Relaxed surfaces of Ta11Al4 (P42/mnm)

Miller indices refer to the conventional cell with roughly a = 10.0 Å, c = 5.2 Å. A slab's termination, or an adsorbate's site, needn't be the most stable one. Unless it was free, the lattice is the bulk crystal's, which may come from another functional.

A (100) slab (16 Al and 44 Ta atoms), relaxed in r2SCAN:
60
Lattice="5.1713 0 0 0 10.0202 0 0 0 34.6915" pbc="T T F"
Al 2.586 4.356 7.498
Ta 1.324 1.935 8.207
Ta 3.847 1.935 8.207
Ta 0 4.544 8.567
Ta 2.586 9.115 8.9
Al 0 7.34 9.079
Ta 2.586 6.323 9.526
Ta 0 9.958 9.69
Ta 2.586 3.749 10.184
Al 0 2.607 10.549
Ta 2.586 0.991 10.871
Ta 0 5.33 11.097
Ta 1.285 8.176 11.641
Ta 3.886 8.176 11.641
Al 2.586 5.658 12.222
Al 0 0.618 12.423
Ta 1.298 3.176 13.026
Ta 3.873 3.176 13.026
Ta 2.586 0.301 13.561
Ta 0 6.035 13.793
Al 2.586 7.642 14.194
Ta 0 8.738 14.532
Ta 2.586 5.013 14.847
Ta 0 1.284 15.145
Al 2.586 2.38 15.491
Ta 0 3.98 15.867
Ta 2.586 9.712 16.121
Ta 1.3 6.842 16.67
Ta 3.871 6.842 16.67
Al 0 9.379 17.212
Al 2.586 4.369 17.479
Ta 1.286 1.832 18.021
Ta 3.886 1.832 18.021
Ta 0 4.702 18.57
Ta 2.586 8.99 18.825
Al 0 7.39 19.201
Ta 2.586 6.295 19.546
Ta 0 0.003 19.844
Ta 2.586 3.728 20.159
Al 0 2.631 20.497
Ta 2.586 1.025 20.898
Ta 0 5.312 21.13
Ta 1.287 8.186 21.665
Ta 3.884 8.186 21.665
Al 2.586 5.628 22.269
Al 0 0.648 22.469
Ta 1.301 3.166 23.05
Ta 3.87 3.166 23.05
Ta 2.586 0.32 23.594
Ta 0 6.002 23.82
Al 2.586 7.617 24.142
Ta 0 8.759 24.507
Ta 2.586 4.948 25.001
Ta 0 1.313 25.166
Al 2.586 2.33 25.612
Ta 0 4.105 25.792
Ta 2.586 9.554 26.124
Ta 1.261 6.945 26.485
Ta 3.91 6.945 26.485
Al 0 9.366 27.194

A (001) slab (16 Al and 44 Ta atoms), relaxed in r2SCAN:
60
Lattice="10.0202 0 0 0 10.0202 0 0 0 25.2555" pbc="T T F"
Ta 6.465 3.555 7.675
Ta 3.555 6.465 7.675
Ta 0 0 8.629
Al 7.334 0.737 8.664
Al 9.283 2.687 8.664
Al 0.737 7.334 8.664
Al 2.687 9.283 8.664
Ta 4.677 1.33 8.886
Ta 1.33 4.677 8.886
Ta 8.69 5.343 8.886
Ta 5.343 8.69 8.886
Ta 4.033 4.033 9.073
Ta 5.987 5.987 9.073
Ta 1.806 1.806 9.806
Ta 8.214 8.214 9.806
Ta 6.852 3.168 10.141
Ta 3.168 6.852 10.141
Ta 9.011 1.009 11.086
Ta 1.009 9.011 11.086
Ta 6.297 0.295 11.271
Ta 9.725 3.723 11.271
Ta 0.295 6.297 11.271
Ta 3.723 9.725 11.271
Al 4.367 2.373 11.411
Al 2.373 4.367 11.411
Al 7.648 5.654 11.411
Al 5.654 7.648 11.411
Ta 5.01 5.01 11.646
Ta 1.823 1.823 12.5
Ta 8.197 8.197 12.5
Ta 6.833 3.187 12.756
Ta 3.187 6.833 12.756
Ta 0 0 13.609
Al 7.383 0.644 13.844
Al 9.377 2.637 13.844
Al 0.644 7.383 13.844
Al 2.637 9.377 13.844
Ta 4.715 1.287 13.984
Ta 1.287 4.715 13.984
Ta 8.733 5.306 13.984
Ta 5.306 8.733 13.984
Ta 4.001 4.001 14.169
Ta 6.019 6.019 14.169
Ta 1.842 1.842 15.114
Ta 8.178 8.178 15.114
Ta 6.816 3.204 15.449
Ta 3.204 6.816 15.449
Ta 9.043 0.977 16.182
Ta 0.977 9.043 16.182
Ta 6.34 0.333 16.37
Ta 9.687 3.68 16.37
Ta 0.333 6.34 16.37
Ta 3.68 9.687 16.37
Al 4.273 2.324 16.591
Al 2.324 4.273 16.591
Ta 5.01 5.01 16.626
Al 7.697 5.747 16.591
Al 5.747 7.697 16.591
Ta 1.455 1.455 17.581
Ta 8.565 8.565 17.581

A (110) slab (16 Al and 44 Ta atoms), relaxed in r2SCAN with the first 22 atoms held:
60
Lattice="5.1713 0 0 0 14.1707 0 0 0 27.6633" pbc="T T F"
Al 0 2.311 11.721
Ta 0 7.085 11.673
Al 0 11.859 11.721
Ta 0 0 13.128
Ta 2.586 1.455 13.128
Ta 1.299 4.491 13.128
Ta 3.872 4.491 13.128
Ta 2.586 7.085 13.128
Ta 1.299 9.679 13.128
Ta 3.872 9.679 13.128
Ta 2.586 12.716 13.128
Al 0 2.311 14.535
Al 0 11.859 14.535
Ta 0 7.085 14.583
Al 2.586 5.678 15.439
Al 2.586 8.493 15.439
Ta 2.586 2.847 15.548
Ta 2.586 11.324 15.548
Ta 1.286 0 15.722
Ta 3.885 0 15.722
Ta 0 4.665 15.975
Ta 0 9.505 15.975
Al 0 4.897 7.514
Al 0 9.273 7.514
Ta 0 0 7.898
Al 2.586 1.391 8.281
Al 2.586 12.78 8.281
Ta 2.586 4.329 8.452
Ta 2.586 9.841 8.452
Ta 1.271 7.085 8.741
Ta 3.9 7.085 8.741
Ta 0 2.413 8.892
Ta 0 11.757 8.892
Ta 0 4.648 10.261
Ta 0 9.523 10.261
Ta 1.287 0 10.506
Ta 3.885 0 10.506
Ta 2.586 2.872 10.679
Ta 2.586 11.299 10.679
Al 2.586 5.66 10.841
Al 2.586 8.51 10.841
Ta 0 2.379 17.378
Ta 0 11.792 17.378
Ta 1.285 7.085 17.69
Ta 3.886 7.085 17.69
Ta 2.586 4.163 17.801
Ta 2.586 10.008 17.801
Al 2.586 1.314 17.899
Al 2.586 12.857 17.899
Al 0 4.831 18.834
Al 0 9.34 18.834
Ta 0 0 18.861
Ta 1.337 2.562 19.984
Ta 3.834 2.562 19.984
Ta 2.586 5.669 19.961
Ta 2.586 8.502 19.961
Ta 1.337 11.609 19.984
Ta 3.834 11.609 19.984
Ta 2.586 0 20.397
Ta 0 7.085 20.394

A (101) slab (24 Al and 66 Ta atoms), relaxed in r2SCAN with the first 30 atoms held:
90
Lattice="10.0202 0 0 0 11.2759 0 0 0 28.0698" pbc="T T F"
Ta 9.718 0.248 12.045
Ta 5.312 5.886 12.045
Ta 1.834 2.523 12.333
Al 2.629 5.311 12.342
Ta 3.176 8.161 12.333
Al 2.381 10.949 12.342
Ta 0 4.743 12.635
Ta 5.01 10.381 12.635
Ta 6.844 1.325 12.937
Al 7.391 4.175 12.928
Ta 8.186 6.963 12.937
Al 7.64 9.813 12.928
Ta 4.708 3.601 13.225
Ta 0.302 9.239 13.225
Al 9.381 2.407 13.841
Al 5.649 8.045 13.841
Ta 3.981 1.205 14.461
Ta 1.029 6.843 14.461
Ta 1.834 3.703 14.619
Ta 3.176 9.341 14.619
Ta 1.286 0.559 14.794
Ta 3.725 6.197 14.794
Ta 8.735 0.023 15.071
Ta 6.296 5.661 15.071
Ta 6.844 2.517 15.246
Ta 8.186 8.155 15.246
Ta 8.991 5.015 15.404
Ta 6.039 10.653 15.404
Al 4.371 3.814 16.024
Al 0.639 9.451 16.024
Al 2.698 2.821 7.713
Ta 5.315 3.547 7.739
Al 2.312 8.459 7.713
Ta 9.716 9.185 7.739
Ta 3.113 5.568 7.912
Ta 1.897 11.206 7.912
Ta 0.039 2.434 7.956
Ta 4.972 8.072 7.956
Al 7.39 1.742 8.335
Al 7.64 7.379 8.335
Ta 8.281 4.408 8.488
Ta 6.749 10.046 8.488
Ta 4.715 1.236 8.75
Ta 0.295 6.874 8.75
Al 9.357 0.099 9.303
Al 5.674 5.737 9.303
Ta 1.033 4.412 9.697
Ta 3.977 10.05 9.697
Ta 1.759 1.375 9.989
Ta 3.251 7.013 9.989
Ta 3.741 3.861 10.172
Ta 1.27 9.499 10.172
Ta 6.308 3.275 10.476
Ta 8.722 8.913 10.476
Ta 6.825 0.157 10.636
Ta 8.205 5.795 10.636
Ta 9.007 2.592 10.76
Ta 6.023 8.23 10.76
Al 4.347 1.467 11.454
Al 0.663 7.105 11.454
Ta 9.729 2.679 16.667
Ta 5.301 8.317 16.667
Al 2.386 2.042 16.905
Al 2.624 7.68 16.905
Ta 1.893 4.881 17.065
Ta 3.117 10.519 17.065
Ta 5.02 1.461 17.254
Ta 10.01 7.098 17.254
Al 7.652 0.881 17.467
Al 7.379 6.519 17.467
Ta 6.891 3.686 17.607
Ta 8.139 9.324 17.607
Ta 0.321 0.349 17.799
Ta 4.689 5.987 17.799
Al 9.357 4.813 18.557
Al 5.674 10.451 18.557
Ta 4.012 3.607 18.957
Ta 0.998 9.245 18.957
Ta 3.205 0.713 19.269
Ta 1.337 2.937 19.29
Ta 1.806 6.351 19.269
Ta 3.673 8.575 19.29
Ta 8.781 2.273 19.553
Ta 6.249 7.911 19.553
Ta 6.175 1.833 19.703
Ta 8.855 7.471 19.703
Ta 6.664 5.071 19.806
Ta 8.366 10.709 19.806
Al 0.767 0.437 20.535
Al 4.243 6.075 20.535

A (210) slab (24 Al and 66 Ta atoms), relaxed in r2SCAN with the first 41 atoms held:
90
Lattice="5.1713 0 0 0 22.4058 0 0 0 29.2312" pbc="T T F"
Ta 1.299 13.664 11.796
Ta 3.872 13.664 11.796
Ta 2.586 21.391 11.82
Ta 2.586 6.417 11.931
Ta 0 0.845 11.99
Ta 0 10.743 12.356
Al 0 20.562 12.612
Al 2.586 9.137 12.723
Al 2.586 1.636 12.819
Ta 2.586 16.544 12.756
Ta 0 8.007 12.911
Ta 0 17.925 13.216
Ta 0 5.437 13.521
Al 2.586 11.807 13.613
Al 2.586 4.307 13.709
Ta 2.586 19.305 13.676
Al 0 15.287 13.82
Ta 0 2.701 14.076
Ta 0 12.599 14.442
Ta 2.586 7.027 14.501
Ta 2.586 14.458 14.612
Ta 1.299 22.186 14.636
Ta 3.872 22.186 14.636
Ta 1.286 9.783 15.236
Ta 3.885 9.783 15.236
Al 0 19.672 15.282
Ta 2.586 2.241 15.457
Al 0 7.215 15.631
Ta 1.286 17.104 15.677
Ta 3.885 17.104 15.677
Ta 1.299 4.701 16.277
Ta 3.872 4.701 16.277
Ta 2.586 12.429 16.302
Ta 2.586 19.86 16.412
Ta 0 14.288 16.471
Ta 0 1.78 16.837
Al 0 11.6 17.093
Al 2.586 0.175 17.204
Ta 2.586 7.582 17.237
Al 2.586 15.08 17.3
Ta 0 21.45 17.392
Ta 2.586 15.43 7.581
Al 2.586 18.153 8.203
Ta 0 19.56 8.25
Ta 0 16.951 8.507
Ta 2.586 3.196 8.638
Ta 0 4.578 8.581
Ta 0 14.453 9.078
Al 2.586 20.73 9.064
Al 2.586 13.236 9.161
Al 0 1.933 9.305
Ta 2.586 5.775 9.384
Ta 0 11.652 9.805
Ta 2.586 15.971 10.028
Ta 0 21.509 9.983
Ta 2.586 1.005 10.172
Ta 1.324 8.627 10.287
Ta 3.847 8.627 10.287
Al 0 6.166 10.785
Ta 2.586 11.156 10.825
Ta 1.283 18.749 10.755
Ta 3.889 18.749 10.755
Ta 1.284 3.684 11.179
Ta 3.888 3.684 11.179
Al 0 16.173 11.183
Ta 0 8.995 17.717
Ta 0 18.823 17.973
Al 2.586 2.832 18.07
Al 2.586 17.639 18.123
Al 0 6.311 18.237
Ta 2.586 10.388 18.354
Ta 0 16.082 18.644
Ta 0 3.65 18.901
Ta 2.586 5.436 19.033
Ta 1.32 13.272 18.988
Ta 3.851 13.272 18.988
Ta 2.586 20.401 19.069
Ta 1.268 0.845 19.632
Ta 3.904 0.845 19.632
Al 0 10.785 19.771
Ta 1.306 8.044 20.015
Ta 3.865 8.044 20.015
Ta 2.586 15.623 20.096
Al 0 20.696 20.183
Ta 1.297 18.124 20.449
Ta 3.874 18.124 20.449
Ta 2.586 3.388 20.729
Ta 0 5.434 20.847
Al 0 2.641 21.465
Al 2.586 6.087 21.689

A (111) slab (24 Al and 66 Ta atoms), relaxed in r2SCAN with the first 30 atoms held:
90
Lattice="11.2759 0 0 2.3716 11.0237 0 0 0 26.941" pbc="T T F"
Ta 11.276 9.108 11.627
Ta 13.496 10.901 12.117
Ta 10.358 4.707 12.289
Ta 6.78 9.137 12.289
Al 2.698 0.37 12.353
Al 0.93 2.56 12.353
Al 8.336 0.597 12.457
Ta 5.366 4.335 12.485
Al 2.337 8.024 12.457
Ta 5.486 1.097 12.677
Ta 2.226 5.133 12.677
Ta 7.864 6.352 13.236
Ta 7.762 3.159 13.306
Ta 4.72 6.924 13.306
Ta 3.266 2.638 13.716
Ta 11.004 7.018 13.716
Ta 9.176 9.282 13.716
Ta 10.047 2.118 14.126
Ta 4.184 9.376 14.126
Ta 12.316 9.948 14.195
Ta 4.306 0.144 14.755
Ta 1.046 4.18 14.755
Ta 1.166 0.942 14.946
Al 9.472 4.68 14.974
Al 6.568 8.276 14.974
Ta 7.45 0.57 15.142
Al 5.603 2.717 15.078
Al 3.834 4.906 15.078
Ta 2.124 7.164 15.142
Ta 6.684 5.399 15.314
Ta 13.272 10.72 7.771
Al 5.132 2.321 8.128
Al 3.348 4.529 8.128
Ta 2.38 1.923 8.19
Ta 6.572 0.024 8.318
Al 10.698 2.407 8.274
Ta 1.405 6.42 8.318
Al 4.603 9.953 8.274
Ta 8.008 3.167 8.515
Ta 4.781 7.163 8.515
Ta 7.694 6.215 8.583
Ta 10.499 8.481 8.984
Ta 10.089 5.13 9.208
Ta 7.138 8.784 9.208
Ta 5.68 4.588 9.475
Ta 9.034 0.217 9.66
Ta 2.112 8.787 9.66
Ta 4.182 0.267 9.909
Ta 0.978 0.79 9.936
Ta 1.14 4.033 9.909
Ta 6.727 2.041 10.493
Ta 3.41 6.147 10.493
Ta 3.571 2.885 10.712
Al 11.825 6.587 10.847
Al 8.927 10.175 10.847
Al 7.944 4.637 10.941
Al 6.204 6.791 10.941
Ta 9.772 2.53 10.971
Ta 9.057 7.316 11.017
Ta 4.528 9.021 10.971
Ta 8.917 7.203 15.781
Ta 11.126 8.987 16.386
Al 9.855 0.642 16.486
Ta 8.05 2.777 16.474
Ta 4.408 7.285 16.474
Al 2.7 9.5 16.486
Al 11.245 6.125 16.568
Al 8.353 9.705 16.568
Ta 2.977 2.405 16.713
Ta 11.051 3.253 16.938
Ta 5.504 10.12 16.938
Ta 5.383 1.218 17.515
Ta 5.568 4.497 17.491
Ta 2.323 5.006 17.515
Ta 8.731 5.098 17.76
Ta 6.821 7.463 17.76
Ta 0.861 0.696 17.922
Ta 7.719 0.118 18.221
Ta 1.739 7.522 18.221
Ta 9.756 7.88 18.413
Ta 12.498 10.095 18.837
Ta 9.797 2.097 18.9
Ta 4.111 9.137 18.9
Al 7.098 2.857 19.07
Ta 11.216 5.254 19.082
Al 4.286 6.338 19.07
Ta 7.495 9.86 19.082
Ta 4.071 3.288 19.177
Al 3.156 0.697 19.335
Al 1.345 2.939 19.335

A (310) slab (32 Al and 88 Ta atoms), relaxed in r2SCAN with the first 48 atoms held:
120
Lattice="5.1713 0 0 0 31.6866 0 0 0 28.4654" pbc="T T F"
Ta 0 3.169 11.779
Ta 2.586 19.012 11.779
Al 0 0.472 12.004
Ta 2.586 14.139 12.048
Ta 0 29.409 12.239
Al 2.586 9.281 12.251
Ta 2.586 4.47 12.429
Ta 1.286 26.509 12.627
Ta 3.885 26.509 12.627
Al 0 23.911 12.655
Ta 2.586 31.226 12.67
Ta 1.299 21.332 12.939
Ta 3.872 21.332 12.939
Ta 0 18.361 13.08
Ta 0 15.574 13.243
Al 2.586 16.72 13.217
Al 2.586 11.798 13.51
Ta 0 12.944 13.483
Ta 0 10.157 13.646
Ta 1.299 7.186 13.787
Ta 3.872 7.186 13.787
Ta 1.286 2.009 14.099
Ta 3.885 2.009 14.099
Al 0 4.607 14.071
Ta 2.586 28.978 14.056
Ta 2.586 24.048 14.297
Al 2.586 19.237 14.475
Ta 0 30.795 14.487
Ta 2.586 14.379 14.678
Al 0 28.046 14.722
Ta 2.586 9.506 14.947
Ta 0 25.349 14.947
Ta 2.586 4.633 15.217
Al 0 22.653 15.173
Ta 0 19.903 15.408
Al 2.586 31.461 15.419
Ta 2.586 26.651 15.598
Al 0 14.405 15.824
Ta 1.286 17.003 15.796
Ta 3.885 17.003 15.796
Ta 2.586 21.72 15.839
Ta 1.299 11.826 16.107
Ta 3.872 11.826 16.107
Ta 0 8.855 16.249
Ta 0 6.068 16.412
Al 2.586 7.214 16.385
Al 2.586 2.292 16.678
Ta 0 3.438 16.652
Al 0 23.656 7.603
Ta 1.295 26.209 7.758
Ta 3.876 26.209 7.758
Ta 2.586 16.457 8.017
Ta 1.235 21.138 8
Ta 3.936 21.138 8
Al 2.586 6.446 8.202
Ta 0 18.133 8.209
Ta 2.586 11.326 8.284
Ta 0 12.644 8.449
Al 0 15.368 8.362
Ta 2.586 28.631 8.451
Al 0 9.95 8.791
Ta 2.586 23.735 8.786
Ta 0 7.062 9.11
Al 2.586 18.9 9.086
Ta 2.586 13.958 9.277
Al 0 1.67 9.487
Ta 2.586 8.983 9.524
Ta 1.304 4.381 9.625
Ta 3.867 4.381 9.625
Ta 0 27.969 9.827
Ta 1.318 30.785 9.889
Ta 3.854 30.785 9.889
Ta 0 25.182 10.108
Al 2.586 26.341 10.124
Ta 0 22.491 10.243
Al 2.586 21.368 10.41
Ta 0 19.681 10.476
Ta 1.307 16.723 10.554
Ta 3.864 16.723 10.554
Al 0 14.111 10.85
Ta 2.586 6.804 10.919
Ta 1.284 11.54 10.877
Ta 3.887 11.54 10.877
Ta 2.586 1.85 10.951
Ta 0 8.627 11.271
Al 2.586 28.743 11.272
Ta 2.586 23.911 11.54
Al 0 5.887 11.606
Ta 0 0.644 16.807
Ta 1.295 29.4 16.962
Ta 3.877 29.4 16.962
Ta 2.586 19.505 17.17
Al 0 26.812 17.203
Ta 1.281 24.198 17.268
Ta 3.89 24.198 17.268
Ta 2.586 14.575 17.424
Al 2.586 9.675 17.628
Ta 0 21.37 17.634
Al 0 18.533 17.901
Ta 2.586 4.873 17.981
Ta 0 15.873 18.233
Ta 2.586 0.017 18.253
Al 0 13.151 18.325
Ta 2.586 17.155 18.415
Ta 2.586 26.847 18.379
Ta 0 10.41 18.525
Ta 2.586 12.095 18.69
Al 2.586 21.999 18.66
Ta 1.226 7.463 18.753
Ta 3.945 7.463 18.753
Ta 1.262 2.382 19.08
Ta 3.91 2.382 19.08
Al 0 4.959 19.113
Ta 0 31.123 19.251
Ta 0 28.227 19.527
Ta 0 23.051 19.637
Al 2.586 29.438 19.636
Ta 0 25.67 19.743
Al 2.586 24.435 19.876
Ta 2.586 27.043 20.873

A (221) slab (32 Al and 88 Ta atoms), relaxed in r2SCAN with the first 41 atoms held:
120
Lattice="14.1707 0 0 7.0853 12.5368 0 0 0 26.7018" pbc="T T F"
Ta 7.085 7.71 11.629
Al 11.859 7.737 11.589
Al 16.482 7.737 11.589
Ta 14.171 6.005 11.841
Ta 7.085 2.789 11.938
Ta 7.085 10.665 11.89
Ta 12.716 10.665 11.89
Ta 15.626 10.665 11.89
Al 4.774 1.057 12.19
Al 9.397 1.057 12.19
Ta 14.171 1.084 12.151
Ta 9.679 11.727 12.617
Ta 18.662 11.727 12.617
Ta 4.238 3.763 12.816
Ta 9.932 3.763 12.816
Ta 4.665 6.923 12.777
Ta 9.505 6.923 12.777
Al 12.763 3.701 12.905
Al 15.578 3.701 12.905
Ta 14.171 8.128 13.295
Ta 7.085 0.262 13.351
Ta 7.085 4.933 13.407
Al 5.678 9.359 13.796
Al 8.493 9.359 13.796
Ta 11.751 6.137 13.925
Ta 16.591 6.137 13.925
Ta 11.324 9.298 13.886
Ta 17.018 9.298 13.886
Ta 2.594 1.334 14.085
Ta 11.577 1.334 14.085
Al 11.859 12.003 14.512
Al 16.482 12.003 14.512
Ta 7.085 11.976 14.551
Ta 5.63 2.395 14.812
Ta 8.54 2.395 14.812
Ta 14.171 2.395 14.812
Ta 14.171 10.271 14.764
Ta 7.085 7.055 14.861
Al 4.774 5.323 15.112
Al 9.397 5.323 15.112
Ta 14.171 5.35 15.073
Ta 14.171 4.447 7.636
Ta 7.085 11.87 7.645
Ta 2.591 0.763 8.095
Ta 11.58 0.763 8.095
Al 5.76 0.916 8.079
Al 8.411 0.916 8.079
Ta 9.538 10.471 8.212
Ta 18.803 10.471 8.212
Ta 4.613 5.049 8.445
Ta 9.558 5.049 8.445
Al 2.269 3.535 8.69
Al 11.902 3.535 8.69
Ta 7.085 3.591 8.842
Ta 7.085 6.518 8.822
Ta 14.171 1.742 8.944
Ta 12.688 6.303 9.117
Ta 15.653 6.303 9.117
Ta 14.171 10.939 9.172
Al 11.828 9.229 9.258
Al 16.513 9.229 9.258
Ta 7.085 9.579 9.378
Ta 4.555 7.344 9.763
Ta 9.616 7.344 9.763
Ta 11.243 12.033 9.849
Ta 17.098 12.033 9.849
Ta 4.714 2.693 9.898
Ta 9.457 2.693 9.898
Al 8.433 12.047 10.073
Al 19.909 12.047 10.073
Ta 14.171 3.904 10.34
Ta 14.171 8.503 10.335
Ta 7.085 0.546 10.545
Ta 2.953 5.05 10.95
Al 5.766 5.134 10.9
Al 8.405 5.134 10.9
Ta 11.218 5.05 10.95
Ta 2.398 1.878 10.961
Ta 11.773 1.878 10.961
Ta 9.642 9.65 11.047
Ta 18.699 9.65 11.047
Ta 2.55 3.424 15.658
Ta 11.62 3.424 15.658
Al 12.844 7.932 15.801
Al 15.498 7.932 15.801
Ta 10.015 8.001 15.791
Ta 18.327 8.001 15.791
Ta 9.482 11.179 15.752
Ta 18.86 11.179 15.752
Ta 14.171 12.503 16.159
Ta 7.085 4.544 16.342
Ta 7.085 9.119 16.38
Al 1.368 1.024 16.61
Al 12.802 1.024 16.61
Ta 4.172 1.032 16.845
Ta 9.999 1.032 16.845
Ta 11.789 10.37 16.815
Ta 16.552 10.37 16.815
Ta 11.61 5.735 16.953
Ta 16.731 5.735 16.953
Ta 14.171 3.478 17.319
Al 4.743 3.823 17.441
Al 9.428 3.823 17.441
Ta 7.085 2.099 17.537
Ta 5.669 6.674 17.502
Ta 8.502 6.674 17.502
Ta 7.085 11.379 17.674
Ta 14.171 6.554 17.868
Ta 14.171 9.494 17.852
Al 9.29 9.492 18.061
Al 19.052 9.492 18.061
Ta 11.735 8.044 18.27
Ta 16.606 8.044 18.27
Ta 2.461 2.578 18.478
Ta 11.71 2.578 18.478
Al 12.842 12.15 18.633
Al 15.5 12.15 18.633
Ta 9.698 12.253 18.568
Ta 18.643 12.253 18.568
Ta 14.171 1.165 19.015

A (301) slab (32 Al and 88 Ta atoms), relaxed in r2SCAN:
120
Lattice="10.0202 0 0 0 18.4684 0 0 0 27.1966" pbc="T T F"
Al 2.43 13.552 7.574
Ta 9.807 13.635 8.153
Al 0.541 0.387 8.564
Al 4.444 9.705 8.614
Al 7.286 12.656 8.669
Ta 1.115 15.83 8.746
Ta 6.921 7.753 8.761
Ta 8.375 16.85 8.758
Ta 3.933 6.576 8.875
Ta 1.958 11.024 8.899
Ta 3.095 1.558 9.036
Ta 4.521 12.496 9.029
Ta 0.489 3.336 9.089
Ta 1.275 6.171 9.234
Ta 3.771 15.337 9.274
Ta 9.531 8.812 9.714
Ta 5.498 18.021 9.675
Ta 8.784 5.78 9.773
Ta 6.258 15.011 9.79
Ta 8.14 0.83 9.985
Al 5.678 2.458 9.989
Ta 6.879 10.123 10.002
Ta 3.203 3.903 10.141
Al 9.355 11.685 10.162
Ta 6 5.498 10.334
Al 2.362 8.551 10.253
Ta 1.754 13.128 10.256
Al 2.682 17.686 10.316
Ta 8.949 14.669 10.468
Ta 5.008 8.188 10.8
Ta 0.043 17.385 10.845
Ta 1.056 1.726 11.194
Ta 8.284 3.182 11.152
Ta 3.964 10.944 11.316
Al 0.704 4.687 11.419
Al 7.633 7.763 11.409
Ta 6.763 12.342 11.393
Al 7.428 16.981 11.387
Al 4.339 13.866 11.458
Ta 3.176 6.097 11.607
Ta 1.87 15.296 11.719
Ta 3.754 1.309 11.826
Ta 0.308 7.448 11.832
Ta 1.27 10.532 11.876
Ta 4.742 16.652 11.861
Ta 6.316 0.888 12.319
Ta 5.333 3.942 12.439
Ta 8.72 10.123 12.415
Ta 9.714 13.145 12.621
Ta 8.174 5.276 12.708
Ta 6.837 14.518 12.83
Ta 8.981 0.519 13.003
Al 2.632 3.638 13.023
Al 5.646 6.717 13.038
Ta 3.239 8.302 13.044
Ta 6.036 9.768 13.075
Al 2.373 12.848 13.131
Al 9.394 15.925 13.09
Ta 1.812 17.484 13.062
Ta 10.004 3.247 13.537
Ta 4.994 12.49 13.659
Al 7.383 2.889 14.065
Ta 1.026 5.969 14.122
Ta 6.822 16.722 14.134
Al 4.384 18.281 14.107
Ta 8.249 7.435 14.152
Al 0.636 9.02 14.158
Al 7.642 12.099 14.174
Ta 3.971 15.218 14.194
Ta 1.827 1.219 14.366
Ta 3.163 10.461 14.489
Ta 4.704 2.592 14.576
Ta 3.71 5.614 14.782
Ta 0.323 11.795 14.758
Ta 1.306 14.849 14.877
Ta 6.28 5.205 15.321
Ta 9.752 17.553 15.335
Ta 5.318 8.289 15.365
Ta 8.764 14.428 15.371
Ta 6.88 0.441 15.478
Ta 8.186 9.64 15.589
Al 9.349 1.871 15.739
Ta 1.753 3.395 15.804
Al 2.623 7.974 15.788
Al 5.714 11.05 15.778
Al 2.418 17.225 15.81
Ta 8.974 4.793 15.88
Ta 3.274 12.555 16.044
Ta 6.066 14.011 16.002
Ta 10.018 7.55 16.396
Ta 5.053 16.821 16.351
Ta 3.939 1.068 16.728
Ta 6.765 2.609 16.941
Al 7.372 7.186 16.943
Ta 0.99 10.239 16.863
Al 7.692 16.519 16.88
Al 4.345 4.052 17.034
Ta 8.213 11.834 17.056
Ta 1.869 5.614 17.194
Al 0.668 13.279 17.208
Ta 3.13 14.907 17.211
Ta 1.248 0.726 17.406
Ta 3.774 9.957 17.423
Ta 4.521 6.925 17.482
Ta 0.488 16.185 17.522
Ta 8.781 0.4 17.923
Ta 6.285 9.566 17.963
Ta 5.499 12.401 18.108
Ta 9.531 3.241 18.167
Ta 8.105 14.179 18.161
Ta 6.968 4.713 18.297
Ta 8.943 9.161 18.322
Ta 1.911 7.984 18.435
Ta 3.365 17.355 18.438
Al 2.276 3.081 18.527
Ta 6.125 18.376 18.45
Al 9.455 6.032 18.582
Al 5.551 15.35 18.633
Ta 4.797 2.102 19.044
Al 7.44 2.185 19.622

A (201) slab (24 Al and 66 Ta atoms), relaxed in r2SCAN:
90
Lattice="10.0202 0 0 0 14.4004 0 0 0 25.7424" pbc="T T F"
Ta 9.609 13.999 7.844
Al 2.385 13.305 7.922
Ta 6.759 0.363 8.137
Ta 1.108 6.231 8.062
Ta 8.108 7.374 8.124
Ta 3.699 5.851 8.35
Al 0.573 9.294 8.306
Ta 4.968 12.782 8.294
Al 9.157 2.163 8.459
Ta 1.626 3.311 8.811
Ta 6.296 5.355 8.838
Ta 3.077 10.584 8.791
Al 7.676 12.291 8.9
Ta 5.514 8.255 9.212
Ta 9.021 4.907 9.296
Ta 0.361 11.914 9.301
Ta 4.066 0.917 9.389
Ta 6.78 2.286 9.821
Al 2.659 7.944 9.752
Ta 8.17 9.532 9.752
Ta 1.276 0.534 9.883
Al 4.32 3.798 10.029
Ta 0.007 7.449 10.203
Al 5.67 10.945 10.228
Ta 8.749 0.008 10.437
Ta 3.243 12.412 10.516
Ta 1.901 5.223 10.591
Al 7.415 6.961 10.74
Ta 6.031 13.809 10.877
Ta 4.724 6.502 11.038
Ta 9.73 2.984 11.085
Ta 1.06 10.067 11.216
Al 2.404 2.546 11.507
Ta 6.855 4.256 11.512
Ta 8.228 11.471 11.551
Ta 3.752 9.541 11.71
Ta 5.022 2.042 11.949
Al 0.684 13.019 11.887
Al 9.396 5.609 12.134
Ta 6.326 9.06 12.153
Ta 3.229 14.304 12.32
Ta 1.784 7.136 12.391
Al 7.658 1.621 12.479
Ta 9.014 8.63 12.737
Ta 5.361 12.008 12.836
Ta 0.35 1.219 12.907
Ta 4.003 4.597 13.005
Al 2.648 11.606 13.263
Ta 6.794 6.091 13.351
Ta 8.24 13.324 13.423
Ta 1.316 4.167 13.59
Al 4.386 7.618 13.608
Ta 0.012 11.185 13.794
Al 5.694 0.208 13.856
Ta 8.762 3.686 14.032
Ta 3.218 1.756 14.191
Ta 1.845 8.971 14.231
Al 7.414 10.682 14.235
Ta 6.071 3.16 14.527
Ta 9.734 6.725 14.705
Ta 4.72 10.243 14.658
Ta 1.02 13.818 14.865
Al 2.405 6.266 15.002
Ta 8.253 0.815 15.226
Ta 6.911 8.004 15.152
Ta 3.738 13.219 15.306
Al 0.66 2.282 15.515
Ta 5.017 5.779 15.54
Al 9.33 9.429 15.714
Ta 1.77 10.941 15.921
Ta 6.286 12.693 15.86
Ta 3.16 3.695 15.99
Al 7.669 5.283 15.99
Ta 5.371 1.313 16.441
Ta 4.011 8.32 16.446
Ta 9.077 12.31 16.353
Ta 0.504 4.972 16.53
Al 2.666 0.936 16.843
Ta 1.286 7.872 16.905
Ta 6.636 9.916 16.931
Ta 8.087 2.643 16.951
Al 4.147 11.064 17.284
Ta 9.978 0.445 17.448
Al 5.583 3.934 17.436
Ta 8.71 7.376 17.393
Ta 3.098 5.853 17.619
Ta 1.749 12.864 17.605
Ta 6.118 6.996 17.68
Al 7.395 14.323 17.821
Ta 4.599 13.629 17.898
